Relaxed surfaces of Si2O3Se (Ima2)

Miller indices refer to the conventional cell with roughly a = 12.5 Å, b = 7.1 Å, c = 5.0 Å. A slab's termination, or an adsorbate's site, needn't be the most stable one. Unless it was free, the lattice is the bulk crystal's, which may come from another functional.

A (110) slab (24 O, 8 Se and 16 Si atoms), relaxed in r2SCAN with the first 14 atoms held:
48
Lattice="7.5545 0 0 -3.3046 9.4307 0 0 0 26.7071" pbc="T T F"
O 1.654 1.955 11.439
O 0.001 6.671 11.439
Si 1.475 3.506 11.864
Si -0.177 8.221 11.864
Se 3.42 4.62 12.061
Se 1.768 9.336 12.061
O 0.86 3.588 13.354
O -0.793 8.303 13.354
Se 5.769 2.796 14.646
Se 4.116 7.511 14.646
Si 0.43 3.14 14.843
Si -1.222 7.855 14.843
O 1.258 1.817 15.268
O -0.394 6.532 15.268
O 3.2 7.207 7
Se 2.031 1.473 8.235
Se 0.412 6.188 8.211
Si 2.717 6.578 8.3
O 3.39 5.147 8.845
O 5.04 0.412 8.928
Si 4.065 1.645 8.983
O 4.655 2.979 9.555
O 2.933 7.54 9.68
Si 4.32 4.571 9.993
Si 2.699 9.057 10.035
O 7.345 0.541 10.121
O -1.816 5.282 10.172
Si -0.212 5.564 10.244
Si 1.347 0.811 10.347
O 0.468 4.181 10.804
O -1.188 8.913 10.799
O 0.758 4.282 15.92
O -0.831 9.04 15.892
Si 2.218 1.122 16.358
Si 0.454 5.795 16.466
O 1.915 6.524 16.523
O 3.575 1.923 16.599
Si 5.167 2.216 16.725
Si 3.5 6.664 16.658
O 4.322 5.364 17.035
O 5.826 0.738 17.149
Si 7.114 0.022 17.701
O 3.779 7.887 17.768
O 5.532 3.244 17.865
Si 5.111 4.778 18.41
Se 1.239 1.186 18.458
Se -0.418 5.942 18.496
O 4.35 4.895 19.724
